Relaxed structures from a DFT study of CH3CHC adsorbed on Si-terminated NiSi2(111)

They can include metastable forms and reference structures, such as a clean host or a free molecule. Learned potentials proposed many of the starting structures, and made any amorphous part.

A slab (C3H4Ni36Si72), relaxed in rev-vdW-DF2 with the first 54 atoms held:
115
Lattice="11.5344 0 0 -5.7672 9.9891 0 0 0 27.5" pbc="T T F"
Si 0 2.22 6
Si 3.845 2.22 6
Si 7.69 2.22 6
Si -1.922 5.55 6
Si 1.922 5.55 6
Si 5.767 5.55 6
Si -3.845 8.879 6
Si 0 8.879 6
Si 3.845 8.879 6
Ni 1.922 1.11 6.785
Ni 5.767 1.11 6.785
Ni 9.612 1.11 6.785
Ni 0 4.44 6.785
Ni 3.845 4.44 6.785
Ni 7.69 4.44 6.785
Ni -1.922 7.769 6.785
Ni 1.922 7.769 6.785
Ni 5.767 7.769 6.785
Si 0 0 7.57
Si 3.845 0 7.57
Si 7.69 0 7.57
Si -1.922 3.33 7.57
Si 1.922 3.33 7.57
Si 5.767 3.33 7.57
Si -3.845 6.659 7.57
Si 0 6.659 7.57
Si 3.845 6.659 7.57
Si 1.922 1.11 9.139
Si 5.767 1.11 9.139
Si 9.612 1.11 9.139
Si 0 4.44 9.139
Si 3.845 4.44 9.139
Si 7.69 4.44 9.139
Si -1.922 7.769 9.139
Si 1.922 7.769 9.139
Si 5.767 7.769 9.139
Ni 0 0 9.924
Ni 3.845 0 9.924
Ni 7.69 0 9.924
Ni -1.922 3.33 9.924
Ni 1.922 3.33 9.924
Ni 5.767 3.33 9.924
Ni -3.845 6.659 9.924
Ni 0 6.659 9.924
Ni 3.845 6.659 9.924
Si 0 2.22 10.709
Si 3.845 2.22 10.709
Si 7.69 2.22 10.709
Si -1.922 5.55 10.709
Si 1.922 5.55 10.709
Si 5.767 5.55 10.709
Si -3.845 8.879 10.709
Si 0 8.879 10.709
Si 3.845 8.879 10.709
Si -1.878 3.334 12.28
Si 1.932 3.322 12.263
Si 5.805 3.324 12.27
Si -3.817 6.644 12.278
Si 0.02 6.615 12.278
Si 3.875 6.641 12.282
Si -5.737 9.973 12.282
Si -1.898 9.958 12.27
Si 1.97 9.962 12.277
Ni 3.839 2.223 13.011
Ni 7.762 2.22 13.031
Ni 0.036 8.812 13.027
Ni 0.032 2.205 13.082
Ni -1.911 5.544 13.122
Ni 1.956 5.524 13.081
Ni 5.799 5.53 13.063
Ni -3.811 8.861 13.064
Ni 3.887 8.855 13.073
Si 5.799 1.089 13.618
Si 1.956 1.09 13.871
Si 9.649 1.09 13.866
Si 0.024 4.427 13.889
Si 3.882 4.418 13.877
Si 7.707 4.417 13.918
Si 1.961 7.743 13.859
Si 5.815 7.742 13.876
Si -1.893 7.766 13.92
Si 3.892 2.192 15.352
Si 7.777 2.206 15.423
Si 0.063 8.801 15.413
Si 0.069 2.198 15.473
Si -1.908 5.547 15.526
Si 1.986 5.496 15.473
Si 5.812 5.533 15.462
Si 3.913 8.843 15.47
Si -3.805 8.855 15.463
Ni 5.858 1.048 15.787
Ni 2.022 1.091 16.189
Ni 9.678 1.078 16.174
Ni 0.033 4.426 16.191
Ni 3.925 4.357 16.199
Ni 1.995 7.722 16.163
Ni 5.818 7.745 16.177
Ni 7.681 4.378 16.256
Ni -1.868 7.816 16.262
Si -1.885 3.292 16.928
Si 1.974 3.303 16.933
Si -3.807 6.639 16.945
Si 3.904 6.601 16.909
Si 0.058 6.656 16.932
Si -5.692 9.973 16.91
Si 1.93 9.979 16.874
Si 4.052 0.187 17.051
Si 5.719 3.033 17.067
C 5.532 1.228 17.777
C 6.662 0.517 18.498
H 0.553 9.55 18.933
H 7.869 2.232 19.104
C 7.431 1.32 19.538
H 8.249 0.726 19.97
H 6.754 1.628 20.352

A slab (C3H4Ni36Si72), relaxed in rev-vdW-DF2 with the first 54 atoms held:
115
Lattice="11.5344 0 0 -5.7672 9.9891 0 0 0 27.5" pbc="T T F"
Si 0 2.22 6
Si 3.845 2.22 6
Si 7.69 2.22 6
Si -1.922 5.55 6
Si 1.922 5.55 6
Si 5.767 5.55 6
Si -3.845 8.879 6
Si 0 8.879 6
Si 3.845 8.879 6
Ni 1.922 1.11 6.785
Ni 5.767 1.11 6.785
Ni 9.612 1.11 6.785
Ni 0 4.44 6.785
Ni 3.845 4.44 6.785
Ni 7.69 4.44 6.785
Ni -1.922 7.769 6.785
Ni 1.922 7.769 6.785
Ni 5.767 7.769 6.785
Si 0 0 7.57
Si 3.845 0 7.57
Si 7.69 0 7.57
Si -1.922 3.33 7.57
Si 1.922 3.33 7.57
Si 5.767 3.33 7.57
Si -3.845 6.659 7.57
Si 0 6.659 7.57
Si 3.845 6.659 7.57
Si 1.922 1.11 9.139
Si 5.767 1.11 9.139
Si 9.612 1.11 9.139
Si 0 4.44 9.139
Si 3.845 4.44 9.139
Si 7.69 4.44 9.139
Si -1.922 7.769 9.139
Si 1.922 7.769 9.139
Si 5.767 7.769 9.139
Ni 0 0 9.924
Ni 3.845 0 9.924
Ni 7.69 0 9.924
Ni -1.922 3.33 9.924
Ni 1.922 3.33 9.924
Ni 5.767 3.33 9.924
Ni -3.845 6.659 9.924
Ni 0 6.659 9.924
Ni 3.845 6.659 9.924
Si 0 2.22 10.709
Si 3.845 2.22 10.709
Si 7.69 2.22 10.709
Si -1.922 5.55 10.709
Si 1.922 5.55 10.709
Si 5.767 5.55 10.709
Si -3.845 8.879 10.709
Si 0 8.879 10.709
Si 3.845 8.879 10.709
Si -1.887 3.314 12.275
Si 1.954 3.317 12.274
Si 5.799 3.313 12.268
Si -3.807 6.64 12.276
Si 0.036 6.638 12.275
Si 3.879 6.644 12.274
Si -5.732 9.977 12.276
Si -1.892 9.97 12.27
Si 1.957 9.97 12.267
Ni 7.718 2.197 13.045
Ni 0.037 2.211 13.074
Ni 3.881 2.201 13.054
Ni -1.878 5.528 13.075
Ni 1.961 5.533 13.071
Ni 5.804 5.53 13.064
Ni -3.811 8.86 13.069
Ni 0.037 8.862 13.053
Ni 3.883 8.865 13.064
Si 5.799 1.087 13.844
Si 9.649 1.096 13.847
Si 7.73 4.417 13.846
Si 1.958 1.093 13.854
Si 0.05 4.426 13.899
Si 3.885 4.418 13.851
Si -1.882 7.748 13.856
Si 5.803 7.749 13.86
Si 1.961 7.755 13.851
Si 3.898 2.193 15.426
Si 7.685 2.158 15.409
Si 1.996 5.534 15.45
Si 5.845 5.523 15.448
Si 0.052 8.847 15.425
Si 3.912 8.872 15.447
Si 0.048 2.208 15.45
Si -1.855 5.508 15.453
Si -3.798 8.847 15.451
Ni 9.652 1.112 16.149
Ni 7.763 4.383 16.147
Ni 1.966 1.085 16.156
Ni 5.787 1.06 16.158
Ni 0.112 4.443 16.241
Ni 3.922 4.412 16.154
Ni -1.873 7.73 16.159
Ni 5.827 7.744 16.166
Ni 1.99 7.762 16.153
Si 2.026 3.282 16.9
Si 5.843 3.291 16.894
Si -3.793 6.609 16.923
Si 3.909 6.637 16.881
Si 0.061 6.684 16.905
Si -5.731 9.972 16.921
Si -1.887 9.951 16.867
Si 1.978 9.986 16.891
Si 9.619 3.273 16.972
C -0.651 4.007 18.05
H 1.535 5.261 19.108
C -0.332 4.191 19.337
C 0.871 4.881 19.898
H -1.03 3.792 20.088
H 1.449 4.193 20.537
H 0.57 5.728 20.537
